Relaxed structures: P4/nmm PrOBr(001) on R3m BaTiO3(11-20)

4 cells of PrOBr(001) on 3 of BaTiO3(11-20), with [110] along [1-102]; the film is strained by +3.5% and −2.4% in the plane and −0.3% along its normal. The learned potential PET-MAD placed the film on the substrate, for up to three pairs of terminations. DFT then relaxed up to 6 Å on each side of the interface, with the rest of the substrate held and the rest of the film rigid, and the same atoms of each slab alone.

The interface (21 Ba, 24 Br, 87 O, 24 Pr and 21 Ti atoms), relaxed in r2SCAN+rVV10:
177
Lattice="0.0153 5.6645 0 -12.0047 0 0 0 0 56" pbc="T T F"
O -10.03 4.232 7.053
O -6.028 4.232 7.053
O -2.026 4.232 7.053
Ba -8.007 5.642 8.085
Ba -4.006 5.642 8.085
Ba -0.004 5.642 8.085
O -8.044 2.667 8.228
O -4.043 2.667 8.228
O -0.041 2.667 8.228
Ti -10 3.031 8.308
Ti -5.999 3.031 8.308
Ti -1.997 3.031 8.308
O -10.047 1.244 9.569
O -6.046 1.244 9.569
O -2.044 1.244 9.569
O -10.034 4.158 9.719
O -6.033 4.158 9.719
O -2.031 4.158 9.719
Ti -9.947 0.079 11.026
Ti -5.945 0.079 11.026
Ti -1.943 0.079 11.026
O -8.064 5.612 11.03
O -4.062 5.612 11.03
O -0.061 5.612 11.03
Ba -7.998 2.823 11.083
Ba -3.997 2.823 11.083
Ba 0.005 2.823 11.083
O -10.043 1.338 12.448
O -6.042 1.338 12.448
O -2.04 1.338 12.448
O -10.036 4.17 12.483
O -6.034 4.17 12.483
O -2.032 4.17 12.483
O -8.064 2.771 13.879
O -4.062 2.771 13.879
O -0.06 2.771 13.879
Ti -9.958 2.886 13.879
Ti -5.956 2.886 13.879
Ti -1.955 2.886 13.879
Ba -7.99 5.661 13.879
Ba -3.989 5.661 13.879
Ba 0.013 5.661 13.879
O -10.043 1.338 15.31
O -6.042 1.338 15.31
O -2.04 1.338 15.31
O -10.036 4.17 15.274
O -6.034 4.17 15.274
O -2.032 4.17 15.274
Ti -9.966 0.054 16.705
Ti -5.964 0.054 16.705
Ti -1.962 0.054 16.705
Ba -7.998 2.829 16.705
Ba -3.997 2.829 16.705
Ba 0.005 2.829 16.705
O -8.056 5.604 16.705
O -4.054 5.604 16.705
O -0.053 5.604 16.705
O -10.043 1.338 18.101
O -6.042 1.338 18.101
O -2.04 1.338 18.101
O -10.036 4.17 18.137
O -6.034 4.17 18.137
O -2.032 4.17 18.137
O -8.064 2.771 19.532
O -4.062 2.771 19.532
O -0.06 2.771 19.532
Ti -9.958 2.886 19.532
Ti -5.956 2.886 19.532
Ti -1.955 2.886 19.532
Ba -7.99 5.661 19.532
Ba -3.989 5.661 19.532
Ba 0.013 5.661 19.532
O -6.035 4.148 20.917
O -10.033 4.167 20.902
O -2.035 4.168 20.899
O -10.033 1.343 20.99
O -6.04 1.335 21.01
O -2.048 1.347 20.989
Ba -7.983 2.801 22.35
Ba -4.021 2.801 22.346
Ba 0.002 2.806 22.305
Ti -9.934 0.059 22.37
Ti -5.955 0.066 22.407
Ti -1.962 0.06 22.369
O -8.046 5.584 22.376
O -4.068 5.583 22.384
O -0.064 5.603 22.379
O -2.045 4.122 23.646
O -10.015 4.13 23.654
O -6.033 4.13 23.743
O -10.008 1.218 23.836
O -2.076 1.212 23.839
O -6.043 1.223 23.876
O -0.034 2.631 25.053
Ti -10.028 2.996 25.06
Ti -1.982 2.996 25.053
O -8.045 2.671 25.225
O -4.035 2.673 25.221
Ti -6.004 3.023 25.177
Ba -0.005 5.639 25.233
Ba -8.019 5.62 25.358
Ba -3.997 5.62 25.353
O -10.155 4.195 26.304
O -1.901 4.208 26.289
O -6.022 4.26 26.417
Br -0.008 1.744 28.55
Br -6.006 1.752 28.567
Br -3.163 4.748 28.811
Br -8.83 4.75 28.801
Pr -5.998 4.687 30.236
Pr 0.005 4.683 30.234
Pr -8.975 1.845 30.271
Pr -3.034 1.845 30.274
O -10.518 0.433 31.414
O -1.498 0.433 31.418
O -10.51 3.262 31.395
O -7.49 3.255 31.435
O -4.514 3.255 31.439
O -1.491 3.261 31.395
O -7.495 0.446 31.463
O -4.523 0.446 31.463
Pr -0.002 1.849 32.596
Pr -6.005 1.852 32.645
Pr -8.994 4.679 32.588
Pr -3 4.679 32.589
Br -9.006 1.848 34.094
Br -3.003 1.848 34.094
Br -5.997 4.68 34.094
Br 0.005 4.68 34.094
Br -6.004 1.846 36.095
Br -0.002 1.846 36.095
Br -8.997 4.678 36.095
Br -2.995 4.678 36.095
Pr -9.007 1.847 37.59
Pr -3.004 1.847 37.59
Pr -5.998 4.679 37.59
Pr 0.005 4.679 37.59
O -10.513 0.432 38.765
O -7.509 0.431 38.767
O -4.511 0.432 38.765
O -1.507 0.431 38.767
O -10.503 3.263 38.767
O -7.504 3.264 38.765
O -4.5 3.263 38.767
O -1.502 3.264 38.765
Pr -6.005 1.849 39.942
Pr -0.003 1.849 39.942
Pr -8.998 4.682 39.942
Pr -2.996 4.682 39.942
Br -9.006 1.848 41.437
Br -3.003 1.848 41.437
Br -5.997 4.68 41.437
Br 0.005 4.68 41.437
Br -6.004 1.846 43.438
Br -0.002 1.846 43.438
Br -8.997 4.678 43.438
Br -2.995 4.678 43.438
Pr -9.01 1.849 44.946
Pr -3.008 1.849 44.946
Pr -6.001 4.681 44.946
Pr 0.001 4.681 44.946
O -10.511 0.432 46.153
O -7.505 0.431 46.156
O -4.508 0.432 46.153
O -1.503 0.431 46.156
O -10.499 3.263 46.156
O -7.502 3.264 46.153
O -4.497 3.263 46.156
O -1.5 3.264 46.153
Pr -6.004 1.847 47.357
Pr -0.002 1.847 47.357
Pr -8.998 4.679 47.357
Pr -2.995 4.679 47.357
Br -9.007 1.845 48.962
Br -3.004 1.845 48.962
Br -5.998 4.678 48.962
Br 0.005 4.678 48.962

The strained slab of P4/nmm PrOBr(001) alone (24 Br, 24 O and 24 Pr atoms), relaxed in r2SCAN+rVV10:
72
Lattice="0.0153 5.6645 0 -12.0047 0 0 0 0 33.6" pbc="T T F"
Br -6.001 1.831 6.677
Br 0.001 1.831 6.676
Br -8.994 4.663 6.677
Br -2.994 4.663 6.676
Pr -9.002 1.831 8.277
Pr -3.001 1.831 8.277
Pr -5.994 4.663 8.277
Pr 0.009 4.663 8.277
O -10.507 0.415 9.45
O -7.506 0.415 9.453
O -4.505 0.415 9.45
O -1.503 0.415 9.452
O -10.499 3.247 9.453
O -7.498 3.247 9.45
O -4.497 3.247 9.453
O -1.496 3.247 9.45
Pr -6.001 1.831 10.631
Pr 0.001 1.831 10.63
Pr -8.995 4.663 10.631
Pr -2.992 4.663 10.631
Br -9.003 1.83 12.129
Br -3 1.83 12.129
Br -5.994 4.663 12.129
Br 0.009 4.663 12.129
Br -6.001 1.829 14.13
Br 0.002 1.829 14.13
Br -8.994 4.661 14.13
Br -2.992 4.661 14.13
Pr -9.003 1.829 15.625
Pr -3.001 1.829 15.625
Pr -5.995 4.662 15.625
Pr 0.008 4.662 15.625
O -10.51 0.415 16.799
O -7.506 0.414 16.802
O -4.508 0.415 16.799
O -1.504 0.414 16.802
O -10.499 3.246 16.802
O -7.501 3.247 16.799
O -4.497 3.246 16.802
O -1.499 3.247 16.799
Pr -6.002 1.832 17.977
Pr 0.001 1.832 17.977
Pr -8.995 4.664 17.977
Pr -2.993 4.664 17.977
Br -9.003 1.83 19.472
Br -3 1.83 19.472
Br -5.994 4.663 19.472
Br 0.009 4.663 19.472
Br -6.001 1.829 21.473
Br 0.002 1.829 21.473
Br -8.994 4.661 21.473
Br -2.992 4.661 21.473
Pr -9.007 1.831 22.98
Pr -3.004 1.831 22.98
Pr -5.998 4.663 22.98
Pr 0.004 4.663 22.98
O -10.508 0.415 24.188
O -7.502 0.413 24.191
O -4.505 0.415 24.188
O -1.5 0.413 24.191
O -10.496 3.245 24.191
O -7.499 3.247 24.188
O -4.493 3.245 24.191
O -1.497 3.247 24.188
Pr -6.001 1.829 25.392
Pr 0.001 1.829 25.392
Pr -8.995 4.662 25.392
Pr -2.992 4.662 25.392
Br -9.004 1.828 26.997
Br -3.001 1.828 26.997
Br -5.995 4.66 26.997
Br 0.008 4.66 26.997
